Relaxed structures from a DFT study of trisilylamine adsorbed on dried amorphous SiO2, with strained, exposed Si and 1.4 free OH per nm²

They can include metastable forms and reference structures, such as a clean host or a free molecule. Learned potentials proposed many of the starting structures, and made any amorphous part.

A slab (H17NO58Si32), relaxed in r2SCAN+rVV10 with the first 34 atoms held:
108
Lattice="12.0481 0 0 -0.1842 12.0409 0 0 0 31" pbc="T T F"
H 6.495 8.504 5
H 1.397 2.37 5.221
H 5.891 4.253 5.189
H 11.44 11.547 5.236
O 0.269 11.591 5.618
O 0.771 2.226 5.933
O 8.161 3.645 6.092
H 10.633 4.226 6.212
Si 6.606 3.958 6.436
Si 6.571 8.685 6.449
Si 0.771 0.764 6.654
O 7.192 10.182 6.744
H 2.94 4.14 6.884
Si 9.444 3.98 7.027
O 5.941 2.668 7.147
O 7.549 7.546 7.092
O 5.076 8.57 7.086
O 2.237 0.405 7.21
O 6.488 5.182 7.481
O 9.145 0.083 7.704
O 11.695 0.874 7.784
O 9.067 5.368 7.81
O 3.884 10.753 7.875
O 9.703 2.679 7.951
Si 7.654 6.183 7.968
Si 7.948 10.878 8
Si 3.326 0.06 8.346
Si 10.2 1.178 8.301
Si 4.285 9.267 8.312
O 8.806 9.659 8.647
O 2.967 8.441 8.835
O 6.863 11.426 9.101
O 5.329 9.28 9.562
O 2.308 11.819 9.685
Si 2.995 4.277 8.365
O 3.069 5.872 8.537
Si 5.358 2.493 8.629
O 4.487 1.139 8.657
O 4.36 3.69 9.018
O 1.768 3.608 9.216
O 6.685 2.598 9.54
O 7.379 6.419 9.545
Si 2.866 7.038 9.607
O 10.402 1.045 9.883
Si 9.161 9.514 10.245
O 1.418 6.792 10.296
O 10.642 10.063 10.552
O 9.196 3.192 10.72
O 4.105 7.119 10.664
Si 7.112 11.612 10.689
Si 7.712 2.537 10.763
Si 1.371 3.282 10.77
O 9.021 7.994 10.775
O 11.821 3.078 10.881
O 8.065 0.965 10.985
Si 10.477 2.195 11.024
Si 7.731 7.035 10.997
Si 5.044 8.426 10.952
O 8.071 10.383 11.082
Si 2.04 0.274 11.164
O 2.113 1.91 11.256
O 0.329 11.865 11.445
O 6.455 7.899 11.523
O 1.768 4.595 11.683
O 5.835 11.788 11.676
Si 1.205 6.134 11.768
Si 11.362 10.67 11.876
O 6.957 3.135 12.038
O 4.287 9.362 12.021
O 8.043 5.913 12.119
O 11.729 6.096 12.335
O 2.827 11.624 12.271
O 10.404 1.455 12.442
O 0.284 9.485 12.44
O 1.952 7.24 12.727
O 10.214 11.142 12.935
Si 3.605 10.418 13.037
Si 6.276 0.032 13.297
Si 9.414 0.472 13.397
Si 1.2 8.545 13.387
O 7.701 11.694 13.498
Si 7.325 2.763 13.571
Si 8.214 5.74 13.732
O 6.154 1.591 13.858
O 8.678 1.969 13.915
Si 11.38 6.342 13.925
O 2.454 9.537 13.877
O 4.848 11.14 13.893
H 0.408 0.708 14.123
O 9.778 6.074 14.1
O 7.604 4.266 14.203
O 0.043 7.792 14.33
H 6.445 6.873 14.486
O 7.402 6.877 14.557
H 11.766 4.398 14.936
O 0.105 5.273 14.877
H 9.093 9.687 14.947
N 10.02 0.252 15.182
H 11.866 10.549 15.168
Si 11.635 12.004 15.223
H 10.338 2.873 15.768
Si 9.053 10.798 15.905
Si 9.569 1.694 16.21
H 7.698 11.191 16.338
H 8.12 1.882 16.384
H 0.221 0.492 16.53
H 9.886 10.509 17.098
H 10.096 1.295 17.542

A slab (H17NO58Si32), relaxed in r2SCAN+rVV10 with the first 34 atoms held:
108
Lattice="12.0481 0 0 -0.1842 12.0409 0 0 0 31" pbc="T T F"
H 6.495 8.504 5
H 1.397 2.37 5.221
H 5.891 4.253 5.189
H 11.44 11.547 5.236
O 0.269 11.591 5.618
O 0.771 2.226 5.933
O 8.161 3.645 6.092
H 10.633 4.226 6.212
Si 6.606 3.958 6.436
Si 6.571 8.685 6.449
Si 0.771 0.764 6.654
O 7.192 10.182 6.744
H 2.94 4.14 6.884
Si 9.444 3.98 7.027
O 5.941 2.668 7.147
O 7.549 7.546 7.092
O 5.076 8.57 7.086
O 2.237 0.405 7.21
O 6.488 5.182 7.481
O 9.145 0.083 7.704
O 11.695 0.874 7.784
O 9.067 5.368 7.81
O 3.884 10.753 7.875
O 9.703 2.679 7.951
Si 7.654 6.183 7.968
Si 7.948 10.878 8
Si 3.326 0.06 8.346
Si 10.2 1.178 8.301
Si 4.285 9.267 8.312
O 8.806 9.659 8.647
O 2.967 8.441 8.835
O 6.863 11.426 9.101
O 5.329 9.28 9.562
O 2.308 11.819 9.685
Si 2.995 4.279 8.366
O 3.067 5.873 8.542
Si 5.358 2.494 8.629
O 4.487 1.139 8.657
O 4.36 3.691 9.018
O 1.769 3.608 9.219
O 6.684 2.598 9.543
O 7.373 6.425 9.542
Si 2.868 7.04 9.613
O 10.403 1.045 9.882
Si 9.167 9.517 10.242
O 1.422 6.793 10.307
O 10.648 10.069 10.543
O 9.197 3.192 10.721
O 4.112 7.121 10.665
Si 7.116 11.612 10.69
Si 7.71 2.537 10.767
Si 1.374 3.283 10.772
O 9.027 7.997 10.772
O 11.823 3.077 10.884
O 8.068 0.966 10.986
Si 10.477 2.196 11.019
Si 7.733 7.04 10.989
Si 5.047 8.43 10.956
O 8.078 10.385 11.081
Si 2.044 0.274 11.165
O 2.114 1.91 11.259
O 0.331 11.869 11.448
O 6.469 7.92 11.523
O 1.767 4.593 11.688
O 5.847 11.781 11.687
Si 1.205 6.133 11.779
Si 11.365 10.67 11.872
O 6.96 3.137 12.043
O 4.288 9.366 12.022
O 8.046 5.921 12.107
O 11.728 6.086 12.346
O 2.833 11.627 12.272
O 10.409 1.445 12.434
O 0.286 9.484 12.428
O 1.946 7.239 12.738
O 10.201 11.126 12.927
Si 3.607 10.419 13.042
Si 6.288 0.028 13.308
Si 9.41 0.474 13.398
Si 1.198 8.55 13.387
O 7.713 11.686 13.519
Si 7.33 2.762 13.576
Si 8.177 5.739 13.725
O 6.156 1.589 13.858
O 8.674 1.958 13.917
Si 11.354 6.357 13.928
O 2.449 9.542 13.874
O 4.854 11.136 13.898
H 0.649 0.577 14.058
O 9.745 6.116 14.086
O 7.625 4.258 14.208
H 7.201 7.683 14.262
O 0.023 7.809 14.321
O 7.213 6.761 14.53
H 11.539 2.64 14.688
O 0.055 5.311 14.918
Si 11.816 1.236 15.033
H 11.687 4.453 15.027
H 9.342 9.762 15.013
N 10.217 0.366 15.115
H 11.767 10.39 15.07
Si 10.393 10.652 15.526
H 7.787 0.786 16.231
H 9.41 2.669 16.321
H 0.317 1.137 16.405
Si 9.19 1.213 16.371
H 10.389 10.616 17.007
H 9.718 0.721 17.664

A slab (H17NO58Si32), relaxed in r2SCAN+rVV10 with the first 34 atoms held:
108
Lattice="12.0481 0 0 -0.1842 12.0409 0 0 0 31" pbc="T T F"
H 6.495 8.504 5
H 1.397 2.37 5.221
H 5.891 4.253 5.189
H 11.44 11.547 5.236
O 0.269 11.591 5.618
O 0.771 2.226 5.933
O 8.161 3.645 6.092
H 10.633 4.226 6.212
Si 6.606 3.958 6.436
Si 6.571 8.685 6.449
Si 0.771 0.764 6.654
O 7.192 10.182 6.744
H 2.94 4.14 6.884
Si 9.444 3.98 7.027
O 5.941 2.668 7.147
O 7.549 7.546 7.092
O 5.076 8.57 7.086
O 2.237 0.405 7.21
O 6.488 5.182 7.481
O 9.145 0.083 7.704
O 11.695 0.874 7.784
O 9.067 5.368 7.81
O 3.884 10.753 7.875
O 9.703 2.679 7.951
Si 7.654 6.183 7.968
Si 7.948 10.878 8
Si 3.326 0.06 8.346
Si 10.2 1.178 8.301
Si 4.285 9.267 8.312
O 8.806 9.659 8.647
O 2.967 8.441 8.835
O 6.863 11.426 9.101
O 5.329 9.28 9.562
O 2.308 11.819 9.685
Si 2.995 4.277 8.365
O 3.068 5.872 8.537
Si 5.358 2.493 8.629
O 4.487 1.139 8.657
O 4.36 3.69 9.018
O 1.768 3.608 9.216
O 6.685 2.598 9.54
O 7.379 6.419 9.545
Si 2.866 7.038 9.607
O 10.402 1.046 9.883
Si 9.161 9.514 10.245
O 1.418 6.792 10.297
O 10.642 10.062 10.552
O 9.196 3.192 10.721
O 4.105 7.119 10.664
Si 7.112 11.612 10.689
Si 7.712 2.537 10.763
Si 1.372 3.282 10.77
O 9.021 7.994 10.775
O 11.821 3.079 10.88
O 8.065 0.965 10.985
Si 10.477 2.195 11.024
Si 7.731 7.034 10.997
Si 5.044 8.426 10.952
O 8.071 10.383 11.082
Si 2.04 0.273 11.164
O 2.113 1.91 11.256
O 0.329 11.865 11.444
O 6.455 7.899 11.523
O 1.768 4.595 11.683
O 5.835 11.788 11.677
Si 1.205 6.134 11.768
Si 11.362 10.67 11.876
O 6.956 3.135 12.038
O 4.287 9.362 12.022
O 8.043 5.913 12.119
O 11.729 6.095 12.336
O 2.826 11.624 12.271
O 10.406 1.455 12.442
O 0.283 9.485 12.441
O 1.952 7.241 12.727
O 10.213 11.142 12.934
Si 3.605 10.418 13.037
Si 6.277 0.033 13.297
Si 9.415 0.472 13.397
Si 1.2 8.545 13.387
O 7.702 11.695 13.5
Si 7.325 2.763 13.571
Si 8.213 5.74 13.733
O 6.154 1.591 13.857
O 8.678 1.97 13.911
Si 11.38 6.341 13.927
O 2.454 9.537 13.877
O 4.848 11.14 13.893
H 0.411 0.704 14.121
O 9.777 6.073 14.101
O 7.603 4.266 14.203
O 0.043 7.793 14.33
H 6.445 6.872 14.486
O 7.401 6.877 14.557
H 11.763 4.4 14.944
O 0.105 5.274 14.88
H 9.088 9.692 14.954
N 10.023 0.255 15.183
H 11.866 10.548 15.169
Si 11.637 12.004 15.222
H 10.35 2.876 15.758
Si 9.054 10.804 15.91
Si 9.579 1.701 16.209
H 7.699 11.201 16.344
H 8.132 1.896 16.384
H 0.225 0.494 16.527
H 9.886 10.516 17.103
H 10.108 1.305 17.541

A slab (H17NO58Si32), relaxed in r2SCAN+rVV10 with the first 34 atoms held:
108
Lattice="12.0481 0 0 -0.1842 12.0409 0 0 0 31" pbc="T T F"
H 6.495 8.504 5
H 1.397 2.37 5.221
H 5.891 4.253 5.189
H 11.44 11.547 5.236
O 0.269 11.591 5.618
O 0.771 2.226 5.933
O 8.161 3.645 6.092
H 10.633 4.226 6.212
Si 6.606 3.958 6.436
Si 6.571 8.685 6.449
Si 0.771 0.764 6.654
O 7.192 10.182 6.744
H 2.94 4.14 6.884
Si 9.444 3.98 7.027
O 5.941 2.668 7.147
O 7.549 7.546 7.092
O 5.076 8.57 7.086
O 2.237 0.405 7.21
O 6.488 5.182 7.481
O 9.145 0.083 7.704
O 11.695 0.874 7.784
O 9.067 5.368 7.81
O 3.884 10.753 7.875
O 9.703 2.679 7.951
Si 7.654 6.183 7.968
Si 7.948 10.878 8
Si 3.326 0.06 8.346
Si 10.2 1.178 8.301
Si 4.285 9.267 8.312
O 8.806 9.659 8.647
O 2.967 8.441 8.835
O 6.863 11.426 9.101
O 5.329 9.28 9.562
O 2.308 11.819 9.685
Si 2.938 4.259 8.376
Si 5.341 2.51 8.622
O 3.033 5.853 8.559
O 4.498 1.133 8.661
O 4.304 3.669 9.021
O 1.703 3.564 9.219
O 6.685 2.715 9.492
O 7.402 6.44 9.543
Si 2.885 7.038 9.624
O 10.36 1.009 9.889
Si 9.226 9.565 10.228
O 1.47 6.767 10.365
O 10.765 9.985 10.461
Si 7.676 2.655 10.742
O 4.145 7.13 10.656
Si 7.142 11.673 10.684
Si 1.34 3.2 10.782
O 9.21 3.203 10.775
O 9.043 8.06 10.766
O 7.968 1.083 10.95
O 11.804 2.922 11.004
Si 7.765 7.088 10.976
Si 5.073 8.44 10.958
Si 10.406 2.107 11.075
O 8.225 10.535 11.087
Si 2.071 0.233 11.177
O 2.126 1.858 11.262
O 6.506 7.965 11.504
O 0.382 11.755 11.47
O 1.783 4.493 11.681
O 5.851 11.797 11.671
Si 1.279 6.038 11.806
Si 11.657 10.363 11.76
O 6.886 3.355 11.944
O 4.357 9.379 12.047
O 8.114 6.005 12.108
O 0.707 9.203 12.059
O 11.789 6.027 12.339
O 2.868 11.604 12.272
O 10.202 1.272 12.467
O 2.115 7.024 12.817
O 10.677 10.523 13.04
Si 3.655 10.423 13.056
Si 6.188 0.218 13.263
Si 1.394 8.409 13.311
Si 7.099 3.072 13.52
O 7.624 12.037 13.542
H 9.677 8.307 13.582
Si 9.145 0.975 13.687
O 6.002 1.809 13.732
Si 8.183 5.892 13.732
O 8.518 2.444 13.95
Si 11.404 6.324 13.909
O 2.538 9.479 13.873
O 4.846 11.252 13.897
O 9.8 5.995 14.095
O 7.29 4.565 14.168
O 0.111 7.809 14.195
Si 9.908 9.631 14.186
H 0.577 0.123 14.282
H 7.673 7.975 14.376
O 7.392 7.068 14.511
H 8.552 10.126 14.496
H 11.938 2.381 14.734
O 0.14 5.348 14.938
N 10.066 0.507 15.045
Si 11.751 0.959 15.13
H 11.806 4.482 15.099
H 10.68 9.578 15.44
H 7.792 0.254 16.339
Si 9.251 0.313 16.585
H 0.102 0.804 16.551
H 9.517 11.111 17.252
H 9.548 1.465 17.469

A slab (H17NO58Si32), relaxed in r2SCAN+rVV10 with the first 34 atoms held:
108
Lattice="12.0481 0 0 -0.1842 12.0409 0 0 0 31" pbc="T T F"
H 6.495 8.504 5
H 1.397 2.37 5.221
H 5.891 4.253 5.189
H 11.44 11.547 5.236
O 0.269 11.591 5.618
O 0.771 2.226 5.933
O 8.161 3.645 6.092
H 10.633 4.226 6.212
Si 6.606 3.958 6.436
Si 6.571 8.685 6.449
Si 0.771 0.764 6.654
O 7.192 10.182 6.744
H 2.94 4.14 6.884
Si 9.444 3.98 7.027
O 5.941 2.668 7.147
O 7.549 7.546 7.092
O 5.076 8.57 7.086
O 2.237 0.405 7.21
O 6.488 5.182 7.481
O 9.145 0.083 7.704
O 11.695 0.874 7.784
O 9.067 5.368 7.81
O 3.884 10.753 7.875
O 9.703 2.679 7.951
Si 7.654 6.183 7.968
Si 7.948 10.878 8
Si 3.326 0.06 8.346
Si 10.2 1.178 8.301
Si 4.285 9.267 8.312
O 8.806 9.659 8.647
O 2.967 8.441 8.835
O 6.863 11.426 9.101
O 5.329 9.28 9.562
O 2.308 11.819 9.685
Si 3.118 4.309 8.325
O 3.134 5.899 8.504
Si 5.389 2.482 8.636
O 4.468 1.159 8.664
O 4.472 3.744 9.014
O 1.919 3.573 9.113
O 6.716 2.523 9.545
O 7.353 6.401 9.544
Si 2.859 7.034 9.591
O 10.46 1.155 9.9
O 1.387 6.765 10.225
Si 9.086 9.467 10.256
O 11.818 3.406 10.396
Si 1.376 3.352 10.614
O 10.534 10.076 10.593
O 9.161 3.231 10.706
O 4.074 7.115 10.671
Si 7.092 11.58 10.698
Si 7.747 2.43 10.761
O 8.979 7.945 10.79
O 8.152 0.871 10.935
Si 10.596 2.462 10.857
Si 7.687 6.975 11.018
Si 5.016 8.421 10.956
Si 1.938 0.274 11.126
O 7.963 10.288 11.097
O 1.912 1.915 11.186
O 0.233 11.845 11.425
O 6.416 7.86 11.541
O 1.804 4.605 11.589
Si 1.181 6.121 11.71
O 5.829 11.79 11.706
Si 11.245 10.699 11.905
O 4.22 9.379 11.984
O 6.982 2.897 12.081
O 8.002 5.83 12.119
O 2.708 11.626 12.244
O 11.735 5.984 12.338
O 10.941 2.073 12.374
O 0.105 9.502 12.514
O 1.868 7.285 12.636
O 10.068 11.268 12.908
Si 3.459 10.394 12.998
Si 1.088 8.533 13.366
Si 5.962 11.91 13.358
Si 7.493 2.451 13.554
H 0.97 2.968 13.568
O 8.789 1.463 13.674
Si 11.82 2.125 13.743
Si 8.243 5.493 13.708
O 7.408 11.213 13.706
O 2.334 9.518 13.835
Si 11.368 6.26 13.925
O 4.646 11.106 13.898
Si 8.897 11.901 13.886
O 6.258 1.406 13.965
O 9.765 6.005 14.048
O 7.968 3.914 14.136
H 0.172 0.762 14.152
O -0.002 7.722 14.31
H 7.098 7.245 14.5
O 7.187 6.299 14.63
H 10.988 2.709 14.831
O 0.072 5.257 14.947
H 11.693 4.419 15.14
H 9.795 9.062 15.125
H 11.81 10.407 15.28
N 9.464 11.651 15.473
Si 10.426 10.231 15.781
H 8.239 1.641 16.383
Si 9.152 0.566 16.84
H 10.47 10.032 17.25
H 10.335 1.176 17.495
H 8.262 11.768 17.838
